Relaxed point defects in ScGaTe3 (R3m)

Each is one defect in a periodic cell, named by the atoms that it adds and removes. Nearby atoms may have rearranged, and its site needn't be the most stable one. Unless it was free, the lattice is the bulk crystal's, which may come from another functional.

One Te vacancy (Ga10Sc10Te29, charge +2), relaxed in r2SCAN+rVV10:
49
Lattice="10.4095 -3.606 0 -4.1638 2.404 -10.3377 0 14.4239 0" pbc="T T T"
Sc 0.023 11.927 -8.872
Sc 2.18 1.182 -8.83
Sc 0.046 4.765 -8.836
Sc 4.18 4.813 -8.843
Sc 2.106 8.317 -8.848
Sc -2.025 8.398 -8.84
Sc 6.283 8.372 -8.83
Sc 6.296 1.488 -8.592
Sc 3.953 11.821 -8.58
Sc -1.747 15.431 -8.619
Te -2.068 3.532 -7.174
Te 6.322 10.827 -7.154
Te 4.262 -0.045 -7.128
Te 2.131 3.57 -7.114
Te 0.032 7.146 -7.111
Te 4.207 7.188 -7.107
Te -2.037 10.793 -7.109
Te 6.284 3.755 -7.002
Te 1.988 10.655 -7.01
Te 0.221 14.267 -7.041
Ga 8.234 0.046 -4.579
Ga 6.185 10.907 -4.558
Ga 4.125 0.053 -4.535
Ga 2.018 3.68 -4.548
Ga -0.055 7.271 -4.539
Ga 4.095 7.257 -4.533
Ga 8.263 7.264 -4.533
Ga -0.058 14.478 -4.48
Ga 6.181 3.683 -4.419
Ga 2.001 10.855 -4.425
Te 4.07 2.449 -3.351
Te 8.277 2.437 -3.362
Te -0.082 2.478 -3.381
Te 4.123 9.68 -3.357
Te 8.254 9.688 -3.356
Te 6.18 -1.135 -3.339
Te 2.012 6.069 -3.341
Te 6.177 6.106 -3.304
Te -0.1 9.66 -3.304
Te 2.037 13.284 -3.326
Te 6.265 3.546 -0.103
Te 4.192 7.148 -0.086
Te 0.029 7.186 -0.054
Te 4.157 -0.076 -0.038
Te 8.43 -0.08 -0.039
Te 2.056 3.524 -0.029
Te 8.366 7.245 -0.014
Te 6.365 10.748 -0.008
Te 2.103 10.853 -0.044

One Te vacancy (Ga10Sc10Te29, charge -2), loosely relaxed in r2SCAN+rVV10:
49
Lattice="10.4095 -3.606 0 -4.1638 2.404 -10.3377 0 14.4239 0" pbc="T T T"
Te 2.117 5.963 -10.336
Te -2.036 13.238 -10.321
Sc 4.287 12.026 -8.86
Sc 6.379 1.124 -8.81
Sc 2.177 1.155 -8.775
Sc 0.031 4.732 -8.767
Sc 4.231 4.751 -8.813
Sc -2.02 8.373 -8.785
Sc 2.132 8.387 -8.82
Sc 6.301 8.427 -8.804
Sc 0.063 12.022 -8.793
Sc -2.016 15.684 -8.769
Te 4.312 -0.078 -7.072
Te 2.18 3.558 -7.068
Te 6.321 3.573 -7.081
Te 0.089 7.182 -7.072
Te 4.228 7.18 -7.111
Te -2.025 10.811 -7.073
Te 2.171 10.8 -7.117
Te 6.29 10.82 -7.067
Te 0.076 14.405 -7.071
Te -2.007 3.616 -7.016
Ga 4.652 -0.587 -4.496
Ga 2.083 3.467 -4.483
Ga 6.224 3.595 -4.489
Ga -0.088 7.268 -4.498
Ga 4.057 7.262 -4.546
Ga 8.162 7.419 -4.502
Ga 1.945 10.879 -4.541
Ga 5.795 11.364 -4.513
Ga -0.061 14.524 -4.486
Ga 7.706 -0.102 -4.316
Te 4.254 2.123 -3.453
Te -0.108 2.496 -3.385
Te 2.037 5.988 -3.383
Te 6.122 6.073 -3.367
Te 3.979 9.636 -3.356
Te -0.144 9.75 -3.371
Te 8.082 9.923 -3.429
Te 2.075 13.254 -3.41
Te 8.303 2.526 -3.303
Te 8.366 7.18 -0.053
Te 0.103 14.395 -0.108
Te 8.395 -0.067 -0.025
Te 4.267 -0.049 -0.02
Te 2.171 3.586 -0.035
Te 0.063 7.195 -0.002
Te 4.192 7.204 -0.012
Te 6.288 10.812 -0.046

One Te vacancy (Ga10Sc10Te29, charge -3, atomic moments summing to 0.6 μB), loosely relaxed in r2SCAN+rVV10:
49
Lattice="10.4095 -3.606 0 -4.1638 2.404 -10.3377 0 14.4239 0" pbc="T T T"
Sc 6.319 1.092 -8.791
Sc 0.008 4.698 -8.789
Sc 4.217 4.741 -8.818
Sc -2.04 8.361 -8.807
Sc 2.138 8.38 -8.827
Sc 6.312 8.446 -8.812
Sc 0.073 12.008 -8.806
Sc 4.299 12.016 -8.809
Sc -2.041 15.632 -8.776
Sc 2.199 1.122 -8.74
Te 2.156 3.559 -7.073
Te 6.305 3.558 -7.086
Te 0.074 7.162 -7.109
Te 4.233 7.163 -7.122
Te -2.021 10.786 -7.105
Te 2.161 10.778 -7.117
Te 6.304 10.778 -7.064
Te 0.064 14.382 -7.074
Te 4.3 -0.088 -7.004
Te -2.023 3.583 -7.041
Ga 4.042 7.285 -4.555
Ga 2.027 3.554 -4.484
Ga 6.167 3.66 -4.493
Ga -0.131 7.284 -4.538
Ga 8.212 7.389 -4.532
Ga 2.005 10.895 -4.532
Ga -0.032 14.47 -4.475
Ga 7.667 -0.128 -4.366
Ga 5.985 11.451 -4.425
Ga 4.827 -0.414 -4.318
Te 4.147 2.386 -3.381
Te -0.137 2.475 -3.423
Te 8.255 2.526 -3.355
Te 1.975 6.041 -3.405
Te 6.138 6.117 -3.391
Te 4.023 9.635 -3.39
Te -0.111 9.725 -3.402
Te 8.173 9.802 -3.416
Te 2.089 13.266 -3.42
Te 0.086 14.38 -0.097
Te 4.269 -0.09 -0.013
Te 8.374 -0.073 -0.028
Te 6.266 3.549 0.001
Te 2.124 3.56 -0.021
Te 0.041 7.19 -0.008
Te 4.19 7.182 -0.023
Te 8.365 7.183 -0.049
Te 2.146 10.804 -0.018
Te 6.313 10.793 -0.031

One Sc vacancy (Ga10Sc9Te30, charge -3), relaxed in r2SCAN+rVV10:
49
Lattice="10.4095 -3.606 0 -4.1638 2.404 -10.3377 0 14.4239 0" pbc="T T T"
Te 4.192 2.344 -10.333
Te -2.052 5.981 -10.305
Te -4.122 9.599 -10.303
Te 0.032 9.555 -10.32
Te 4.209 9.566 -10.307
Sc 6.214 1.158 -8.814
Sc 0.068 4.659 -8.826
Sc 4.185 4.665 -8.824
Sc 2.135 8.349 -8.793
Sc -2.032 8.363 -8.773
Sc 6.305 8.397 -8.756
Sc 0.1 12.045 -8.825
Sc 4.176 12.056 -8.79
Sc -1.954 15.614 -8.82
Te 2.154 3.387 -7.179
Te 0.205 14.443 -7.188
Te 4.116 0.02 -7.119
Te -2.051 3.568 -7.066
Te 6.309 3.556 -7.057
Te 0.067 7.117 -7.078
Te 4.224 7.127 -7.071
Te -1.99 10.802 -7.058
Te 2.137 10.754 -7.08
Te 6.319 10.818 -7.052
Ga 2.009 3.713 -4.668
Ga -0.123 14.452 -4.668
Ga 4.164 0.027 -4.589
Ga 8.274 0.024 -4.49
Ga 6.154 3.647 -4.498
Ga -0.071 7.284 -4.519
Ga 4.068 7.292 -4.514
Ga 8.234 7.316 -4.498
Ga 2.004 10.913 -4.523
Ga 6.19 10.91 -4.481
Te -0.031 2.454 -3.371
Te 4.058 2.468 -3.359
Te 2.001 13.312 -3.377
Te 8.261 2.47 -3.313
Te 1.997 6.096 -3.311
Te 6.154 6.082 -3.322
Te -0.089 9.698 -3.326
Te 4.075 9.704 -3.315
Te 8.242 9.696 -3.263
Te 6.19 -1.132 -3.229
Te 4.155 -0.026 -0.059
Te 6.283 3.569 -0.021
Te 2.095 10.77 -0.013
Te 6.284 10.756 -0.019
Te 0.036 14.366 -0.004

One Sc vacancy (Ga10Sc9Te30, charge -2, atomic moments summing to 0.6 μB), relaxed in r2SCAN+rVV10:
49
Lattice="10.4095 -3.606 0 -4.1638 2.404 -10.3377 0 14.4239 0" pbc="T T T"
Te 4.163 2.339 -10.326
Te -2.047 5.939 -10.317
Te -4.114 9.587 -10.318
Te 0.036 9.552 -10.335
Te 4.201 9.577 -10.318
Sc 6.212 1.166 -8.796
Sc 0.082 4.716 -8.767
Sc 4.197 4.682 -8.822
Sc -2.024 8.364 -8.775
Sc 2.138 8.358 -8.789
Sc 6.299 8.386 -8.763
Sc 0.085 12.026 -8.832
Sc 4.191 12.052 -8.787
Sc -2.004 15.572 -8.77
Te 2.171 3.366 -7.199
Te 0.23 14.454 -7.229
Te 4.123 0.02 -7.119
Te -2.048 3.564 -7.061
Te 6.319 3.563 -7.059
Te 0.076 7.145 -7.058
Te 4.223 7.132 -7.071
Te -1.992 10.801 -7.065
Te 2.142 10.771 -7.086
Te 6.298 10.799 -7.042
Ga 1.991 3.708 -4.682
Ga -0.122 14.465 -4.697
Ga 4.168 0.024 -4.586
Ga 8.274 0.028 -4.482
Ga 6.162 3.649 -4.492
Ga -0.071 7.282 -4.49
Ga 4.073 7.288 -4.507
Ga 8.235 7.305 -4.496
Ga 2.009 10.91 -4.523
Ga 6.183 10.909 -4.466
Te -0.036 2.448 -3.378
Te 4.051 2.469 -3.385
Te 1.995 13.318 -3.402
Te 8.259 2.465 -3.304
Te 2.003 6.078 -3.319
Te 6.157 6.079 -3.317
Te -0.085 9.701 -3.325
Te 4.074 9.698 -3.313
Te 8.254 9.7 -3.289
Te 6.19 -1.132 -3.234
Te 4.134 -0.024 -0.031
Te 6.277 3.569 -0.015
Te 2.085 10.774 -0.017
Te 6.281 10.776 -0.022
Te 0.062 14.383 -0.012

One Ga vacancy (Ga9Sc10Te30, charge -3), relaxed in r2SCAN+rVV10:
49
Lattice="10.4095 -3.606 0 -4.1638 2.404 -10.3377 0 14.4239 0" pbc="T T T"
Te 4.256 2.324 -10.323
Te 2.063 5.932 -10.3
Te -4.113 9.572 -10.33
Te -2.041 13.232 -10.333
Sc 2.145 1.171 -8.796
Sc 4.202 4.726 -8.809
Sc -2.028 8.323 -8.788
Sc 2.112 8.345 -8.803
Sc 6.311 8.388 -8.814
Sc 0.051 12.011 -8.81
Sc 4.243 11.992 -8.8
Sc 6.409 1.085 -8.734
Sc -0.077 4.667 -8.728
Sc -2.017 15.734 -8.742
Te 4.215 -0.047 -7.076
Te 2.145 3.558 -7.072
Te 6.298 3.557 -7.067
Te 0.068 7.133 -7.065
Te 4.227 7.164 -7.108
Te -2.016 10.758 -7.095
Te 2.146 10.774 -7.103
Te 6.316 10.759 -7.093
Te 0.058 14.376 -7.086
Te -2.041 3.557 -6.97
Ga 4.209 -0.012 -4.482
Ga 1.968 3.546 -4.482
Ga 6.278 3.632 -4.48
Ga -0.177 7.227 -4.485
Ga 4.049 7.271 -4.543
Ga 8.253 7.291 -4.524
Ga 2.007 10.924 -4.534
Ga 6.159 10.965 -4.52
Ga -0.041 14.59 -4.502
Te -0.154 2.514 -3.459
Te 6.248 -1.146 -3.406
Te 4.141 2.445 -3.374
Te 1.994 6.037 -3.391
Te 6.137 6.109 -3.381
Te -0.055 9.704 -3.376
Te 4.068 9.672 -3.388
Te 8.254 9.7 -3.392
Te 2.016 13.31 -3.37
Te 8.249 2.579 -3.225
Te 0.031 14.369 -0.052
Te 4.237 -0.06 -0.044
Te 2.12 3.563 -0.042
Te 4.189 7.178 -0.008
Te 8.352 7.156 -0.016
Te 6.297 10.769 -0.02

One interstitial Te atom (Ga10Sc10Te31, charge -2), loosely relaxed in r2SCAN+rVV10:
51
Lattice="10.4095 -3.606 0 -4.1638 2.404 -10.3377 0 14.4239 0" pbc="T T T"
Te -3.995 2.396 -10.303
Te 2.061 5.851 -10.332
Te 1.975 13.277 -10.275
Te 4.288 8.928 -10.007
Sc 4.202 11.777 -9.092
Sc -1.967 8.277 -8.87
Sc 6.277 1.148 -8.785
Sc 0 4.662 -8.782
Sc 4.222 4.707 -8.82
Sc 0.025 11.829 -8.768
Sc 2.106 1.192 -8.732
Sc -2.009 15.5 -8.747
Sc 6.606 8.098 -8.62
Sc 1.974 8.167 -8.625
Te 4.196 -0.178 -7.192
Te 6.32 3.524 -7.126
Te 2.158 3.572 -7.066
Te -1.858 10.474 -7.055
Te 2.196 10.697 -7.115
Te 6.296 10.675 -7.102
Te -2.08 3.486 -7.049
Te -0.021 6.969 -7.011
Te 4.261 7.102 -7.039
Te 0.074 14.288 -7.033
Ga 3.914 0.2 -4.666
Ga 6.147 3.717 -4.57
Ga 6.1 11.141 -4.561
Ga 8.231 0.2 -4.491
Ga 2.056 3.913 -4.516
Ga 4.179 7.291 -4.467
Ga -0.052 7.401 -4.461
Ga 1.988 10.865 -4.526
Ga -0.088 14.703 -4.491
Ga 8.076 7.924 -4.443
Te 5.98 -0.816 -3.414
Te 4.035 2.537 -3.43
Te 0.016 2.76 -3.363
Te 4.153 9.749 -3.369
Te -0.11 9.764 -3.413
Te 1.951 13.314 -3.381
Te 8.234 2.587 -3.336
Te 6.145 5.992 -3.34
Te 2.041 6.243 -3.295
Te 8.18 11.021 -2.988
Te 8.293 8.515 -1.583
Te 2.136 3.47 -0.05
Te 4.17 -0.101 -0.009
Te 8.341 -0.091 -0.031
Te 0.101 7.023 -0.043
Te 4.34 7.084 -0.043
Te 2.107 10.701 0

One interstitial Sc atom (Ga10Sc11Te30, charge +3), relaxed in r2SCAN+rVV10:
51
Lattice="10.4095 -3.606 0 -4.1638 2.404 -10.3377 0 14.4239 0" pbc="T T T"
Te 2.095 5.974 -10.299
Te -4.112 9.573 -10.321
Te 0.088 9.571 -10.324
Te 4.206 9.623 -10.304
Te -2.062 13.178 -10.33
Te 2.147 13.171 -10.327
Te -4.147 16.764 -10.323
Sc 6.267 1.136 -8.795
Sc 2.115 1.152 -8.768
Sc -1.924 8.318 -8.773
Sc 0.065 12.017 -8.778
Sc -2.041 15.576 -8.753
Sc -0.042 4.662 -8.731
Sc 4.204 4.674 -8.68
Sc 6.366 8.439 -8.666
Sc 4.213 12.102 -8.678
Sc 2.112 8.438 -8.638
Te 6.359 3.548 -7.115
Te 0.092 7.097 -7.089
Te -1.984 10.736 -7.107
Te 4.21 0.015 -7.002
Te -2.076 3.549 -7.011
Te 2.111 3.546 -7.042
Te 4.26 7.155 -7.023
Te 2.13 10.826 -6.994
Te 6.286 10.803 -7.009
Te 0.05 14.386 -7.04
Ga 6.105 3.666 -4.572
Ga 8.229 7.327 -4.565
Ga 1.99 3.661 -4.472
Ga -0.031 7.246 -4.539
Ga 4.005 7.345 -4.469
Ga -0.06 14.483 -4.476
Ga 8.254 -0.082 -4.441
Ga 4.084 0.062 -4.428
Ga 6.171 10.881 -4.429
Ga 2.13 10.954 -4.424
Te 8.234 2.498 -3.424
Te 6.187 6.065 -3.38
Te -0.1 9.671 -3.431
Te 4.085 2.496 -3.294
Te 1.994 6.072 -3.28
Te 8.263 9.668 -3.297
Te 6.149 -1.144 -3.225
Te -0.061 2.453 -3.243
Te 4.1 9.685 -3.203
Te 1.996 13.309 -3.222
Sc 8.352 4.784 -1.302
Te 4.186 -0.055 -0.005
Te 8.344 -0.025 0
Te 2.125 3.545 -0.002

One interstitial Sc atom (Ga10Sc11Te30, charge +2, atomic moments summing to 0.6 μB), relaxed in r2SCAN+rVV10:
51
Lattice="10.4095 -3.606 0 -4.1638 2.404 -10.3377 0 14.4239 0" pbc="T T T"
Te 2.071 5.96 -10.291
Te -4.096 9.565 -10.322
Te 0.085 9.568 -10.326
Te 4.218 9.647 -10.306
Te -2.055 13.179 -10.324
Te 2.151 13.179 -10.332
Te -4.154 16.762 -10.313
Sc 6.278 1.138 -8.794
Sc 2.118 1.154 -8.773
Sc -1.926 8.328 -8.757
Sc 0.076 12.009 -8.781
Sc -2.044 15.585 -8.752
Sc -0.058 4.665 -8.727
Sc 4.2 4.691 -8.686
Sc 2.125 8.442 -8.654
Sc 6.359 8.43 -8.674
Sc 4.197 12.087 -8.671
Te 6.35 3.553 -7.11
Te 0.095 7.101 -7.091
Te -1.985 10.75 -7.098
Te 4.211 0.012 -7.009
Te -2.08 3.546 -7.017
Te 2.109 3.547 -7.049
Te 4.253 7.157 -7.031
Te 2.13 10.809 -7.001
Te 6.284 10.796 -7.02
Te 0.053 14.383 -7.049
Ga 6.124 3.68 -4.561
Ga 1.992 3.642 -4.476
Ga -0.019 7.235 -4.539
Ga 4.034 7.333 -4.453
Ga 8.246 7.316 -4.547
Ga -0.05 14.493 -4.483
Ga 8.237 -0.038 -4.418
Ga 4.09 0.058 -4.434
Ga 6.161 10.87 -4.443
Ga 2.074 10.956 -4.402
Te 8.246 2.54 -3.406
Te 6.21 6.063 -3.369
Te -0.129 9.625 -3.396
Te -0.058 2.443 -3.259
Te 4.096 2.491 -3.311
Te 1.996 6.04 -3.295
Te 8.27 9.677 -3.318
Te 6.128 -1.178 -3.235
Te 4.1 9.688 -3.22
Te 2.004 13.352 -3.226
Sc 8.341 4.789 -1.287
Te 4.184 -0.058 -0.001
Te 8.353 -0.024 0
Te 2.123 3.559 -0.003

One interstitial Ga atom (Ga11Sc10Te30, charge +3), relaxed in r2SCAN+rVV10:
51
Lattice="10.4095 -3.606 0 -4.1638 2.404 -10.3377 0 14.4239 0" pbc="T T T"
Sc 2.181 1.293 -8.766
Sc 6.238 1.276 -8.755
Sc 0.027 4.774 -8.82
Sc 4.189 4.798 -8.821
Sc -2.081 8.319 -8.844
Sc 2.004 8.319 -8.766
Sc 6.373 8.325 -8.802
Sc 0.025 11.837 -8.786
Sc -1.934 15.522 -8.789
Sc 4.227 11.985 -8.459
Te -2.06 3.539 -7.153
Te 2.121 3.622 -7.065
Te 6.264 3.606 -7.062
Te -0.007 7.146 -7.073
Te 4.218 7.206 -7.132
Te -2.025 10.698 -7.097
Te 6.383 10.729 -7.059
Te 0.124 14.311 -7.142
Te 4.212 0.014 -7.004
Te 2.114 10.72 -7.021
Ga 8.246 0.069 -4.585
Ga 4.069 7.277 -4.558
Ga 0.124 14.576 -4.589
Ga 6.163 3.647 -4.486
Ga 2.033 3.694 -4.492
Ga 8.249 7.077 -4.539
Ga -0.082 7.233 -4.497
Ga 6.001 10.985 -4.525
Ga 4.106 0.102 -4.423
Ga 1.975 10.869 -4.447
Te 8.283 9.681 -3.682
Te -0.085 2.484 -3.369
Te 6.194 -1.108 -3.298
Te 8.242 2.44 -3.329
Te 4.076 2.495 -3.271
Te 2.01 6.092 -3.32
Te 6.132 6.076 -3.324
Te -0.087 9.641 -3.286
Te 4.068 9.669 -3.301
Te 2.019 13.282 -3.287
Ga 8.363 9.581 -1.047
Te 8.36 -0.025 -0.059
Te 2.064 3.518 -0.052
Te 4.177 7.129 -0.064
Te 0.012 7.191 -0.059
Te 4.214 -0.058 -0.04
Te 6.263 3.587 -0.049
Te 8.347 7.167 -0.031
Te 2.169 10.748 -0.029
Te 6.287 10.783 -0.013
Te 0.038 14.391 -0.015

One interstitial Ga atom (Ga11Sc10Te30, charge +2, atomic moments summing to 0.7 μB), relaxed in r2SCAN+rVV10:
51
Lattice="10.4095 -3.606 0 -4.1638 2.404 -10.3377 0 14.4239 0" pbc="T T T"
Sc 6.252 1.25 -8.761
Sc 2.182 1.261 -8.764
Sc 0.011 4.764 -8.814
Sc 4.186 4.796 -8.818
Sc -2.072 8.338 -8.827
Sc 2.026 8.328 -8.776
Sc 6.347 8.34 -8.787
Sc 0.039 11.865 -8.784
Sc -1.951 15.532 -8.791
Sc 4.245 11.989 -8.547
Te -2.065 3.531 -7.133
Te 2.115 3.612 -7.071
Te 6.267 3.6 -7.067
Te 0.002 7.143 -7.08
Te 4.211 7.206 -7.122
Te -2.024 10.723 -7.09
Te 6.368 10.739 -7.065
Te 0.12 14.324 -7.127
Te 4.218 0.005 -7.026
Te 2.127 10.726 -7.047
Ga 8.244 0.063 -4.559
Ga 0.119 14.562 -4.565
Ga 2.025 3.696 -4.502
Ga 6.156 3.653 -4.495
Ga 8.246 7.081 -4.532
Ga -0.085 7.229 -4.508
Ga 4.067 7.287 -4.545
Ga 1.974 10.866 -4.48
Ga 6.015 10.984 -4.524
Ga 4.108 0.103 -4.447
Te 8.284 9.662 -3.634
Te -0.074 2.485 -3.352
Te 6.177 -1.108 -3.286
Te 4.071 2.505 -3.285
Te 8.236 2.455 -3.331
Te 2 6.085 -3.321
Te 6.131 6.069 -3.32
Te -0.09 9.628 -3.301
Te 4.06 9.687 -3.303
Te 2.039 13.267 -3.294
Ga 8.372 9.573 -0.985
Te 4.177 7.136 -0.056
Te 8.349 7.091 -0.062
Te 4.218 -0.058 -0.032
Te 0.114 0.005 -0.045
Te 8.366 -0.023 -0.047
Te 2.076 3.547 -0.043
Te 6.251 3.568 -0.037
Te 0.016 7.182 -0.04
Te 2.144 10.742 -0.017
Te 6.235 10.815 -0.034

Te in place of one Sc atom (Ga10Sc9Te31, charge +1), relaxed in r2SCAN+rVV10:
50
Lattice="10.4095 -3.606 0 -4.1638 2.404 -10.3377 0 14.4239 0" pbc="T T T"
Te 2.15 1.17 -8.965
Sc 6.364 1.13 -8.769
Sc 4.22 4.848 -8.774
Sc 0.047 4.855 -8.774
Sc -2.051 8.373 -8.812
Sc 2.125 8.384 -8.807
Sc 6.291 8.369 -8.804
Sc -0.017 11.921 -8.766
Sc 4.258 11.919 -8.78
Sc -2.073 15.555 -8.765
Te 4.297 -0.106 -7.091
Te -1.981 3.555 -7.071
Te 6.287 3.554 -7.098
Te 2.134 3.664 -7.089
Te 0.045 7.217 -7.071
Te 4.216 7.215 -7.058
Te -2.066 10.734 -7.068
Te 6.298 10.745 -7.052
Te 2.131 10.774 -7.086
Te -0.011 14.314 -7.078
Ga 4.093 0.061 -4.532
Ga 8.264 0.064 -4.51
Ga 2.022 3.683 -4.528
Ga 6.188 3.676 -4.536
Ga -0.064 7.284 -4.498
Ga 4.096 7.276 -4.488
Ga 8.257 7.269 -4.495
Ga 2.007 10.872 -4.524
Ga 6.175 10.882 -4.482
Ga -0.06 14.48 -4.529
Te -0.054 2.464 -3.359
Te 4.097 2.473 -3.367
Te 6.176 -1.126 -3.318
Te 8.254 2.473 -3.338
Te 2.006 6.078 -3.315
Te 6.171 6.068 -3.319
Te -0.071 9.688 -3.315
Te 4.082 9.691 -3.315
Te 8.263 9.682 -3.327
Te 2.013 13.288 -3.345
Te 4.157 0.003 -0.061
Te 8.439 -0.002 -0.064
Te 2.112 3.552 -0.052
Te 6.282 10.71 -0.051
Te 6.283 3.575 -0.03
Te 0.03 7.172 -0.047
Te 4.196 7.176 -0.045
Te 8.359 7.169 -0.044
Te 2.118 10.78 -0.015
Te 0.051 14.372 -0.022

Te in place of one Sc atom (Ga10Sc9Te31, charge -1), relaxed in r2SCAN+rVV10:
50
Lattice="10.4095 -3.606 0 -4.1638 2.404 -10.3377 0 14.4239 0" pbc="T T T"
Te 2.142 6.004 -10.335
Te 0.036 9.603 -10.334
Te 4.223 9.559 -10.315
Te -4.071 16.771 -10.327
Te 2.094 1.104 -9.171
Sc 6.38 1.164 -8.782
Sc 4.242 4.828 -8.765
Sc -2.041 8.374 -8.794
Sc 2.127 8.404 -8.768
Sc 0.11 4.822 -8.719
Sc 6.322 8.381 -8.739
Sc 4.305 11.931 -8.734
Sc 0.005 12.009 -8.729
Sc -1.989 15.537 -8.726
Te 4.281 -0.071 -7.142
Te 2.18 3.546 -7.106
Te -1.974 3.576 -7.058
Te 6.306 3.564 -7.083
Te 2.148 10.799 -7.068
Te 0.122 14.41 -7.058
Te 0.06 7.204 -7.047
Te 4.223 7.206 -7.042
Te -2.026 10.745 -7.047
Te 6.356 10.751 -7.006
Ga 4.033 0.013 -4.579
Ga 8.311 0.076 -4.48
Ga 1.996 3.696 -4.546
Ga 6.161 3.653 -4.496
Ga 8.203 7.238 -4.475
Ga -0.054 7.279 -4.471
Ga 4.092 7.315 -4.472
Ga 1.974 10.921 -4.494
Ga 6.148 10.835 -4.418
Ga -0.363 14.458 -4.442
Te 6.179 -1.127 -3.372
Te 4.053 2.409 -3.397
Te 1.965 13.309 -3.37
Te 8.266 2.48 -3.316
Te -0.034 2.575 -3.284
Te 6.124 6.049 -3.306
Te 2.028 6.11 -3.314
Te -0.099 9.674 -3.327
Te 4.02 9.702 -3.303
Te 7.956 9.448 -3.092
Te 4.134 0.029 -0.118
Te 8.571 0.082 -0.108
Te 6.298 10.612 -0.107
Te 2.206 3.543 -0.015
Te 0.06 7.22 -0.01
Te 2.115 10.779 -0.003

Te in place of one Sc atom (Ga10Sc9Te31, charge -3), loosely relaxed in r2SCAN+rVV10:
50
Lattice="10.4095 -3.606 0 -4.1638 2.404 -10.3377 0 14.4239 0" pbc="T T T"
Te -2.004 5.943 -10.306
Te 2.129 5.947 -10.33
Te 0.037 9.51 -10.299
Te 4.236 9.537 -10.317
Te -4.079 9.596 -10.305
Te -2.085 13.156 -10.267
Te -4.138 16.771 -10.331
Te 2.18 1.184 -10.121
Sc 6.341 1.13 -8.737
Sc 0.106 4.803 -8.685
Sc 4.212 4.877 -8.675
Sc -2.033 8.344 -8.733
Sc 2.203 8.322 -8.743
Sc 6.225 8.303 -8.694
Sc 0.002 11.912 -8.708
Sc 4.309 11.919 -8.68
Sc -2.022 15.571 -8.742
Te 4.152 -0.021 -7.203
Te 2.158 3.384 -7.196
Te 0.175 14.404 -7.236
Te -1.995 3.561 -7.055
Te 6.291 3.54 -7.049
Te 0.074 7.174 -7.011
Te 4.203 7.171 -6.979
Te -2.044 10.721 -7.013
Te 6.368 10.708 -7.019
Te 2.159 10.751 -7.027
Ga 4.113 0.06 -4.663
Ga 1.995 3.723 -4.677
Ga -0.169 14.45 -4.719
Ga 8.301 0.095 -4.481
Ga 6.189 3.682 -4.486
Ga 2.038 10.966 -4.465
Ga -0.042 7.232 -4.425
Ga 8.207 7.182 -4.432
Ga 6.123 10.884 -4.449
Ga 3.933 7.534 -4.16
Te -0.055 2.381 -3.475
Te 4.057 2.464 -3.46
Te 1.941 13.41 -3.458
Te 6.186 -1.083 -3.417
Te 8.244 9.626 -3.374
Te 8.247 2.485 -3.314
Te 6.194 5.988 -3.256
Te -0.039 9.678 -3.334
Te 1.783 5.856 -3.167
Te 4.058 10.292 -2.968
Te 3.886 0.194 -0.169
Te 8.782 0.231 -0.135
Te 6.327 10.303 -0.067

Sc in place of one Te atom (Ga10Sc11Te29, charge +1, atomic moments summing to 1.3 μB), loosely relaxed in r2SCAN+rVV10:
50
Lattice="10.4095 -3.606 0 -4.1638 2.404 -10.3377 0 14.4239 0" pbc="T T T"
Te -0.005 2.332 -10.328
Te 0.04 9.595 -10.328
Te -2.03 13.188 -10.32
Te 2.119 13.185 -10.335
Te -4.11 16.791 -10.318
Te -2.067 5.91 -9.986
Sc 5.968 1.176 -8.91
Sc 0.318 4.755 -8.934
Sc 4.18 4.819 -8.874
Sc 2.087 1.155 -8.776
Sc 2.192 8.417 -8.83
Sc 6.3 8.389 -8.765
Sc -2.038 8.504 -8.756
Sc 0.077 12.004 -8.75
Sc 4.211 12.001 -8.756
Sc -2.052 15.545 -8.79
Te 2.145 3.554 -7.054
Te 4.222 7.167 -7.068
Te 4.189 -0.04 -7.009
Te 6.168 3.639 -7.045
Te 0.145 7.234 -7.036
Te -2.015 10.824 -7.014
Te 2.144 10.782 -7.04
Te 6.312 10.794 -7.037
Te 0.025 14.433 -7.016
Sc -2.054 5.406 -6.871
Ga 8.264 -0.501 -5.293
Ga 1.966 3.605 -4.472
Ga 4.094 7.242 -4.483
Ga 6.159 10.821 -4.461
Ga 2.04 10.859 -4.468
Ga 4.148 0.011 -4.423
Ga 6.136 3.706 -4.427
Ga -0.003 7.321 -4.422
Ga 8.272 7.262 -4.445
Ga -0.019 14.447 -4.426
Te 8.276 2.278 -3.769
Te 6.289 -1.184 -3.419
Te -0.173 2.451 -3.403
Te 4.071 2.45 -3.281
Te 2.031 6.017 -3.284
Te 6.174 6.094 -3.263
Te 4.089 9.625 -3.282
Te 8.264 9.659 -3.287
Te 2.048 13.248 -3.269
Te -0.052 9.706 -3.246
Te 6.378 3.678 -0.161
Te 8.206 0.04 -0.122
Te 0.055 7.185 -0.033
Te 8.408 7.211 -0.013
